Relaxed structures from a DFT study of Pb on Si's site at the 30° Shockley partial in Si (Fd-3m)

They can include metastable forms and reference structures, such as a clean host or a free molecule. Learned potentials proposed many of the starting structures, and made any amorphous part.

The defect in the dipole's cell (PbSi575), relaxed in r2SCAN:
576
Lattice="20.5541 -18.8822 0.9265 19.5229 18.8822 -0.7957 0 0 15.3992" pbc="T T T"
Si 11.993 9.029 -0.319
Si 27.556 9.853 -0.282
Si 16.499 5.888 -0.151
Si 25.385 6.668 -0.171
Si 25.362 9.02 -0.185
Si 14.234 9.807 -0.203
Si 14.261 12.173 -0.183
Si 20.999 2.738 -0.054
Si 16.547 3.532 -0.086
Si 23.2 3.529 -0.084
Si 23.171 5.882 -0.125
Si 18.725 6.667 -0.123
Si 18.707 9.023 -0.138
Si 20.931 9.805 -0.134
Si 20.94 12.162 -0.105
Si 16.503 12.95 -0.116
Si 23.159 12.949 -0.132
Si 23.194 15.306 -0.066
Si 16.563 15.309 -0.043
Si 18.804 16.105 -0.017
Si 12.378 -0.409 0.139
Si 18.91 -0.4 0.081
Si 14.55 0.39 0.067
Si 21.113 0.385 0.06
Si 12.422 -2.776 0.264
Si 25.757 -2.748 0.254
Si 28.089 -6.661 0.403
Si 10.287 -6.03 0.433
Si 10.284 -3.722 0.435
Si 30.332 -3.446 0.444
Si 8.042 -6.705 0.547
Si 30.325 -5.837 0.503
Si 5.877 -2.769 0.67
Si 32.61 -2.737 0.824
Si 5.952 -0.389 0.849
Si 3.788 0.411 0.941
Si 39.555 -0.409 1.066
Si 37.364 0.394 1.118
Si 4.066 2.765 1.163
Si 6.334 3.532 1.243
Si 32.837 -0.406 1.28
Si 6.377 5.896 1.319
Si 33.17 3.6 1.401
Si 31.013 2.774 1.486
Si 33.134 5.944 1.473
Si 8.626 6.649 1.518
Si 28.683 6.767 1.58
Si 28.674 9.094 1.608
Si 10.876 9.84 1.578
Si 9.185 -0.622 1.716
Si 10.949 2.695 1.68
Si 13.136 5.88 1.68
Si 26.505 5.892 1.746
Si 15.358 9.029 1.737
Si 24.311 2.741 1.835
Si 13.172 3.517 1.762
Si 26.503 3.531 1.777
Si 19.841 5.88 1.811
Si 15.367 6.667 1.758
Si 22.058 6.663 1.801
Si 22.038 9.016 1.788
Si 17.591 9.808 1.784
Si 24.254 9.8 1.75
Si 24.254 12.149 1.775
Si 17.608 12.167 1.812
Si 19.838 12.952 1.829
Si 28.829 -0.383 1.944
Si 24.47 0.386 1.939
Si 17.675 2.743 1.862
Si 19.891 3.525 1.867
Si 19.889 15.309 1.901
Si 22.114 16.107 1.883
Si 15.595 -0.399 2.041
Si 22.266 -0.405 1.976
Si 11.245 0.369 2.036
Si 17.8 0.391 2.003
Si 17.969 -16.119 2.094
Si 20.193 -15.321 2.079
Si 20.24 -12.964 2.15
Si 20.175 -3.538 2.112
Si 15.725 -2.752 2.127
Si 22.391 -2.758 2.118
Si 15.823 -12.159 2.202
Si 22.47 -12.18 2.167
Si 15.824 -9.807 2.227
Si 22.486 -9.821 2.196
Si 18.04 -9.027 2.19
Si 24.719 -9.042 2.243
Si 18.015 -6.673 2.178
Si 24.707 -6.681 2.222
Si 13.572 -5.901 2.241
Si 20.232 -5.892 2.169
Si 13.527 -3.549 2.191
Si 26.899 -3.532 2.22
Si 11.389 -9.058 2.346
Si 26.939 -5.894 2.3
Si 9.169 -2.881 2.327
Si 29.126 -2.71 2.301
Si 30.91 0.579 2.254
Si 29.201 -9.851 2.402
Si 11.376 -6.721 2.369
Si 31.452 -6.66 2.462
Si 6.94 -5.95 2.499
Si 6.96 -3.613 2.546
Si 33.704 -5.915 2.661
Si 33.753 -3.554 2.735
Si 7.256 0.368 2.697
Si 36.018 -2.778 2.816
Si 2.718 -0.407 2.859
Si 0.528 0.398 2.912
Si 36.297 -0.424 3.038
Si 34.13 0.368 3.13
Si 7.478 2.708 3.151
Si 34.201 2.75 3.306
Si 32.067 6.768 3.422
Si 9.748 3.435 3.536
Pb 29.776 3.762 3.528
Si 9.753 5.826 3.477
Si 29.794 6.29 3.545
Si 11.993 9.03 3.532
Si 11.988 6.649 3.578
Si 27.58 9.818 3.584
Si 14.315 2.737 3.728
Si 27.453 2.674 3.734
Si 16.494 5.883 3.7
Si 23.179 5.881 3.724
Si 18.72 6.664 3.728
Si 25.389 6.676 3.672
Si 18.707 9.022 3.711
Si 25.368 9.027 3.665
Si 14.233 9.811 3.651
Si 20.931 9.806 3.716
Si 14.255 12.178 3.676
Si 20.946 12.163 3.743
Si 16.497 12.951 3.741
Si 23.168 12.951 3.716
Si 27.661 0.342 3.843
Si 21.019 2.742 3.802
Si 16.54 3.526 3.767
Si 23.225 3.527 3.777
Si 16.551 15.311 3.817
Si 23.216 15.309 3.779
Si 18.79 16.105 3.84
Si 18.955 -0.394 3.92
Si 25.493 -0.438 3.915
Si 14.438 0.387 3.949
Si 21.159 0.389 3.9
Si 21.28 -16.117 3.995
Si 16.884 -15.321 4.045
Si 23.52 -15.321 4.021
Si 19.058 -2.746 4.027
Si 12.225 -0.427 4.046
Si 16.915 -12.963 4.11
Si 23.576 -12.962 4.095
Si 19.135 -12.177 4.084
Si 19.142 -9.82 4.113
Si 21.365 -9.04 4.118
Si 21.343 -6.685 4.103
Si 16.911 -5.881 4.105
Si 23.567 -5.912 4.132
Si 23.51 -3.56 4.066
Si 16.852 -3.532 4.052
Si 12.415 -2.773 4.123
Si 25.726 -2.776 4.108
Si 25.818 -12.187 4.161
Si 12.536 -9.793 4.243
Si 25.843 -9.821 4.183
Si 14.735 -9.001 4.162
Si 14.703 -6.66 4.155
Si 28.084 -9.041 4.299
Si 28.092 -6.662 4.252
Si 10.244 -5.912 4.292
Si 30.331 -5.844 4.349
Si 10.225 -3.551 4.299
Si 30.346 -3.457 4.288
Si 8.044 -6.719 4.407
Si 5.918 -2.789 4.513
Si 6.133 -0.428 4.636
Si 32.638 -2.755 4.656
Si 3.925 0.392 4.744
Si 30.95 0.578 4.73
Si 33.001 -0.434 5.028
Si 39.496 -0.409 4.957
Si 37.304 0.393 5.023
Si 4.086 2.756 5.002
Si 6.348 3.521 5.076
Si 6.386 5.889 5.16
Si 33.169 3.603 5.273
Si 33.137 5.945 5.327
Si 8.631 6.647 5.363
Si 10.875 9.842 5.429
Si 10.922 2.682 5.544
Si 31.031 2.763 5.53
Si 13.127 5.87 5.533
Si 28.682 6.772 5.537
Si 28.675 9.098 5.527
Si 13.157 3.502 5.616
Si 26.498 5.898 5.591
Si 15.361 6.659 5.609
Si 22.06 6.663 5.648
Si 15.357 9.022 5.585
Si 22.037 9.015 5.636
Si 17.59 9.803 5.633
Si 24.252 9.798 5.601
Si 24.25 12.147 5.63
Si 28.981 -0.371 5.693
Si 17.679 2.745 5.709
Si 24.304 2.741 5.732
Si 19.894 3.526 5.717
Si 26.489 3.541 5.67
Si 19.843 5.881 5.659
Si 17.613 12.162 5.659
Si 19.842 12.95 5.676
Si 19.897 15.308 5.743
Si 22.124 16.107 5.723
Si 15.63 -0.399 5.846
Si 17.826 0.393 5.825
Si 24.435 0.385 5.837
Si 20.188 -15.32 5.934
Si 22.24 -0.407 5.859
Si 17.962 -16.119 5.955
Si 20.236 -12.962 6.003
Si 15.825 -12.158 6.049
Si 22.466 -12.175 6.02
Si 22.486 -9.816 6.047
Si 18.039 -9.027 6.044
Si 18.013 -6.673 6.034
Si 20.229 -5.894 6.023
Si 13.534 -3.552 6.041
Si 20.171 -3.539 5.966
Si 15.731 -2.752 5.97
Si 22.386 -2.76 5.973
Si 11.089 0.35 5.987
Si 15.824 -9.806 6.079
Si 24.72 -9.037 6.096
Si 24.712 -6.675 6.072
Si 13.577 -5.903 6.085
Si 26.947 -5.885 6.148
Si 26.913 -3.519 6.065
Si 29.151 -2.7 6.135
Si 11.389 -9.06 6.175
Si 11.38 -6.724 6.173
Si 29.202 -9.853 6.251
Si 31.446 -6.658 6.317
Si 9.143 -2.871 6.305
Si 6.934 -5.954 6.355
Si 6.942 -3.617 6.424
Si 33.694 -5.904 6.522
Si 33.735 -3.538 6.605
Si 35.997 -2.768 6.677
Si 2.781 -0.405 6.656
Si 0.589 0.398 6.721
Si 7.091 0.396 6.65
Si 36.159 -0.404 6.935
Si 9.141 -0.619 6.961
Si 33.953 0.417 7.04
Si 7.45 2.726 7.02
Si 34.198 2.78 7.176
Si 9.746 5.831 7.331
Si 32.032 6.718 7.273
Si 9.733 3.443 7.392
Si 29.852 3.534 7.414
Si 29.836 5.902 7.384
Si 11.984 6.65 7.428
Si 11.993 9.03 7.381
Si 16.499 5.887 7.549
Si 25.383 6.669 7.524
Si 25.361 9.021 7.517
Si 14.234 9.808 7.498
Si 27.556 9.852 7.45
Si 14.261 12.174 7.52
Si 27.846 0.411 7.634
Si 14.328 2.737 7.574
Si 27.656 2.756 7.56
Si 16.547 3.531 7.615
Si 23.199 3.528 7.644
Si 23.17 5.882 7.577
Si 18.725 6.666 7.578
Si 18.708 9.023 7.562
Si 20.931 9.805 7.566
Si 20.94 12.162 7.595
Si 23.159 12.949 7.569
Si 16.503 12.951 7.584
Si 23.195 15.306 7.634
Si 25.632 -0.401 7.733
Si 20.999 2.738 7.662
Si 16.562 15.31 7.657
Si 18.804 16.105 7.682
Si 21.295 -16.116 7.839
Si 12.379 -0.409 7.84
Si 18.91 -0.4 7.783
Si 14.55 0.39 7.767
Si 21.113 0.384 7.764
Si 16.891 -15.319 7.91
Si 23.534 -15.323 7.861
Si 23.583 -12.964 7.938
Si 19.135 -12.173 7.936
Si 16.838 -3.538 7.905
Si 23.529 -3.538 7.914
Si 19.046 -2.753 7.88
Si 16.914 -12.96 7.963
Si 25.825 -12.193 8.005
Si 19.148 -9.816 7.964
Si 25.846 -9.824 8.03
Si 14.708 -9.033 8.014
Si 21.371 -9.033 7.969
Si 14.682 -6.683 8.008
Si 21.354 -6.676 7.953
Si 16.892 -5.892 7.957
Si 23.581 -5.895 7.981
Si 12.422 -2.776 7.966
Si 25.756 -2.75 7.953
Si 12.494 -9.817 8.094
Si 28.084 -9.041 8.148
Si 28.089 -6.66 8.103
Si 10.287 -6.03 8.136
Si 10.283 -3.722 8.136
Si 30.329 -3.445 8.144
Si 30.324 -5.836 8.203
Si 8.042 -6.705 8.263
Si 5.877 -2.77 8.37
Si 32.6 -2.716 8.526
Si 5.953 -0.389 8.548
Si 3.789 0.411 8.64
Si 39.557 -0.41 8.767
Si 37.368 0.396 8.819
Si 4.07 2.765 8.861
Si 6.336 3.532 8.942
Si 32.824 -0.374 8.979
Si 6.379 5.896 9.018
Si 33.122 3.606 9.129
Si 33.137 5.945 9.178
Si 8.627 6.65 9.217
Si 28.701 6.719 9.305
Si 28.687 9.059 9.33
Si 10.877 9.842 9.278
Si 9.185 -0.621 9.416
Si 10.948 2.696 9.379
Si 30.909 2.877 9.373
Si 13.135 5.88 9.38
Si 26.506 5.894 9.437
Si 15.358 9.028 9.436
Si 13.17 3.517 9.46
Si 26.546 3.54 9.491
Si 19.841 5.88 9.512
Si 15.367 6.667 9.458
Si 22.059 6.664 9.502
Si 22.037 9.016 9.489
Si 17.59 9.808 9.483
Si 24.252 9.799 9.452
Si 24.253 12.149 9.476
Si 17.608 12.167 9.511
Si 19.838 12.952 9.528
Si 28.831 -0.378 9.644
Si 24.476 0.389 9.641
Si 17.67 2.742 9.566
Si 24.345 2.743 9.554
Si 19.884 3.525 9.574
Si 19.889 15.309 9.6
Si 22.114 16.107 9.582
Si 15.594 -0.401 9.742
Si 22.271 -0.402 9.678
Si 11.245 0.37 9.736
Si 17.798 0.39 9.705
Si 17.985 -16.118 9.802
Si 20.205 -15.32 9.782
Si 20.244 -12.962 9.85
Si 20.177 -3.536 9.813
Si 15.724 -2.754 9.828
Si 22.394 -2.754 9.819
Si 15.825 -12.158 9.903
Si 22.473 -12.177 9.867
Si 15.823 -9.809 9.928
Si 22.488 -9.818 9.896
Si 18.039 -9.026 9.891
Si 24.721 -9.039 9.944
Si 18.015 -6.674 9.879
Si 24.709 -6.678 9.922
Si 13.57 -5.906 9.942
Si 20.232 -5.891 9.869
Si 13.526 -3.552 9.892
Si 26.903 -3.526 9.92
Si 11.387 -9.064 10.048
Si 26.941 -5.89 10.001
Si 9.168 -2.88 10.028
Si 29.127 -2.705 10.001
Si 30.892 0.612 9.962
Si 29.202 -9.85 10.102
Si 11.374 -6.725 10.07
Si 31.452 -6.658 10.162
Si 6.938 -5.944 10.206
Si 6.958 -3.608 10.249
Si 33.701 -5.905 10.36
Si 33.746 -3.54 10.434
Si 7.257 0.369 10.396
Si 36.015 -2.774 10.515
Si 2.72 -0.406 10.559
Si 0.531 0.399 10.611
Si 36.294 -0.419 10.736
Si 34.129 0.384 10.828
Si 7.479 2.709 10.85
Si 34.206 2.765 11.004
Si 32.03 6.717 11.122
Si 9.748 3.435 11.236
Si 29.789 3.725 11.24
Si 9.753 5.826 11.177
Si 29.787 6.032 11.244
Si 11.993 9.031 11.232
Si 11.988 6.65 11.277
Si 14.232 9.812 11.348
Si 27.582 9.811 11.284
Si 14.31 2.736 11.427
Si 27.653 2.77 11.419
Si 16.493 5.883 11.399
Si 23.183 5.881 11.423
Si 18.719 6.665 11.427
Si 25.395 6.672 11.372
Si 18.705 9.022 11.41
Si 25.369 9.022 11.365
Si 20.929 9.807 11.415
Si 14.255 12.18 11.371
Si 20.944 12.164 11.442
Si 16.497 12.953 11.439
Si 23.166 12.951 11.416
Si 27.698 0.402 11.542
Si 21.022 2.74 11.502
Si 16.534 3.525 11.467
Si 23.232 3.526 11.477
Si 16.55 15.312 11.515
Si 23.215 15.31 11.479
Si 18.79 16.105 11.538
Si 18.954 -0.397 11.62
Si 25.525 -0.398 11.614
Si 14.436 0.386 11.648
Si 21.158 0.387 11.6
Si 21.293 -16.116 11.695
Si 16.892 -15.315 11.742
Si 23.529 -15.319 11.721
Si 19.055 -2.751 11.727
Si 12.224 -0.428 11.746
Si 16.922 -12.958 11.809
Si 23.58 -12.96 11.794
Si 19.141 -12.172 11.783
Si 19.147 -9.815 11.813
Si 21.37 -9.033 11.817
Si 21.351 -6.676 11.803
Si 16.902 -5.892 11.804
Si 23.576 -5.898 11.831
Si 16.847 -3.54 11.752
Si 23.525 -3.541 11.766
Si 12.414 -2.774 11.822
Si 25.745 -2.746 11.807
Si 25.821 -12.185 11.86
Si 12.509 -9.834 11.943
Si 25.846 -9.818 11.882
Si 14.714 -9.029 11.863
Si 14.692 -6.68 11.855
Si 28.086 -9.038 11.999
Si 28.094 -6.659 11.952
Si 10.243 -5.913 11.992
Si 30.333 -5.84 12.049
Si 10.224 -3.552 11.999
Si 30.346 -3.452 11.988
Si 8.044 -6.723 12.106
Si 5.914 -2.782 12.212
Si 6.132 -0.423 12.336
Si 32.632 -2.734 12.357
Si 3.925 0.395 12.444
Si 30.937 0.609 12.415
Si 32.99 -0.403 12.727
Si 39.497 -0.409 12.655
Si 37.305 0.395 12.72
Si 4.088 2.758 12.703
Si 6.349 3.522 12.777
Si 6.387 5.89 12.86
Si 30.934 2.866 13.047
Si 33.139 3.611 12.95
Si 33.144 5.948 13.021
Si 8.632 6.648 13.063
Si 10.876 9.842 13.129
Si 10.92 2.682 13.245
Si 13.126 5.87 13.233
Si 28.698 6.723 13.211
Si 28.687 9.062 13.205
Si 13.155 3.502 13.316
Si 26.541 3.544 13.346
Si 26.501 5.897 13.298
Si 15.36 6.66 13.308
Si 22.061 6.664 13.346
Si 15.356 9.022 13.283
Si 22.036 9.016 13.334
Si 17.59 9.804 13.332
Si 24.252 9.796 13.299
Si 24.249 12.146 13.328
Si 28.99 -0.359 13.394
Si 17.674 2.744 13.405
Si 24.341 2.744 13.412
Si 19.887 3.526 13.41
Si 19.843 5.881 13.357
Si 17.612 12.163 13.358
Si 19.842 12.951 13.375
Si 19.896 15.308 13.443
Si 22.123 16.108 13.423
Si 15.629 -0.401 13.545
Si 17.824 0.392 13.523
Si 24.442 0.39 13.535
Si 17.976 -16.118 13.644
Si 20.198 -15.318 13.629
Si 22.245 -0.403 13.556
Si 20.241 -12.96 13.701
Si 15.83 -12.155 13.747
Si 22.469 -12.172 13.719
Si 22.489 -9.813 13.746
Si 18.04 -9.025 13.742
Si 18.014 -6.673 13.732
Si 20.23 -5.891 13.722
Si 13.532 -3.556 13.74
Si 20.174 -3.537 13.665
Si 15.729 -2.755 13.669
Si 22.39 -2.755 13.672
Si 11.088 0.35 13.686
Si 15.824 -9.807 13.778
Si 24.722 -9.033 13.795
Si 24.716 -6.67 13.771
Si 13.575 -5.908 13.784
Si 26.951 -5.879 13.847
Si 26.919 -3.511 13.765
Si 29.156 -2.691 13.836
Si 11.388 -9.066 13.872
Si 11.378 -6.729 13.871
Si 29.203 -9.852 13.95
Si 31.447 -6.657 14.016
Si 6.931 -5.947 14.047
Si 9.142 -2.87 14.004
Si 6.94 -3.612 14.121
Si 33.695 -5.904 14.216
Si 33.737 -3.539 14.296
Si 35.998 -2.769 14.375
Si 2.78 -0.405 14.356
Si 0.588 0.398 14.421
Si 7.091 0.398 14.351
Si 36.159 -0.405 14.631
Si 9.141 -0.618 14.66
Si 33.952 0.416 14.742
Si 7.45 2.727 14.722
Si 34.201 2.777 14.841
Si 29.851 3.535 15.038
Si 9.746 5.831 15.031
Si 32.034 6.718 14.967
Si 9.732 3.443 15.093
Si 29.838 5.903 15.089
Si 11.984 6.65 15.128
Si 27.849 0.413 15.334
Si 14.328 2.737 15.273
Si 27.66 2.758 15.265
Si 25.634 -0.398 15.434
Si 21.294 -16.116 15.538
Si 16.892 -15.319 15.583
Si 23.533 -15.322 15.562
Si 23.583 -12.963 15.638
Si 19.135 -12.173 15.635
Si 16.839 -3.538 15.603
Si 23.531 -3.537 15.613
Si 19.046 -2.752 15.578
Si 16.914 -12.96 15.659
Si 25.825 -12.193 15.705
Si 19.148 -9.816 15.662
Si 25.846 -9.824 15.729
Si 14.708 -9.032 15.713
Si 21.371 -9.032 15.668
Si 14.682 -6.682 15.707
Si 21.355 -6.675 15.652
Si 16.893 -5.891 15.656
Si 23.581 -5.895 15.68
Si 12.494 -9.817 15.793
Si 28.084 -9.041 15.847
